Relaxed crystal structures

Ra2P2S6 (R-3m), relaxed in r2SCAN+rVV10:
{"group": "R-3m", "cell": {"a": 6.837, "c": 19.065}, "sites": [["Ra", "6c", 0, 0, 0.2542], ["P", "6c", 0, 0, 0.0575], ["S", "18h", 0.1638, 0.8362, 0.0864]]}

Ra2P2S6 (P-1), relaxed in r2SCAN+rVV10:
{"group": "P-1", "cell": {"a": 7.375, "b": 7.63, "c": 7.659, "alpha": 53.2, "beta": 53.78, "gamma": 54.32}, "sites": [["Ra", "2i", 0.2424, 0.2315, 0.283], ["P", "2i", 0.0642, 0.0814, 0.0241], ["S", "2i", 0.7683, 0.2806, 0.2066], ["S", "2i", 0.2456, 0.2686, 0.6976], ["S", "2i", 0.2726, 0.8138, 0.2145]]}

Mg2P2Se6 (P2), relaxed in r2SCAN+rVV10:
{"group": "P2", "cell": {"a": 6.402, "b": 11.09, "c": 6.681, "beta": 90.32}, "sites": [["Mg", "1a", 0, 0.3333, 0], ["Mg", "1b", 0, 0.6646, 0.5], ["Mg", "1c", 0.5, 0.8318, 0], ["Mg", "1c", 0.5, 0.1656, 0], ["P", "2e", 0.002, -0.0024, 0.1676], ["P", "2e", 0.4986, 0.4998, 0.1697], ["Se", "2e", 0.3324, -0.0026, 0.2549], ["Se", "2e", 0.8387, 0.1641, 0.2531], ["Se", "2e", 0.8262, 0.8373, 0.2579], ["Se", "2e", 0.8286, 0.4907, 0.2588], ["Se", "2e", 0.3438, 0.6675, 0.2544], ["Se", "2e", 0.3313, 0.3346, 0.2525]]}

Be2P2S6 (P-1), relaxed in r2SCAN+rVV10:
{"group": "P-1", "cell": {"a": 5.903, "b": 5.87, "c": 6.59, "alpha": 70.87, "beta": 102.95, "gamma": 119.64}, "sites": [["Be", "2i", 0.6817, 0.2353, 0.3462], ["P", "2i", -0.0206, 0.9416, 0.1801], ["S", "2i", 0.3148, 0.8907, 0.3026], ["S", "2i", 0.0008, 0.2702, 0.2322], ["S", "2i", 0.6467, 0.5963, 0.2465]]}
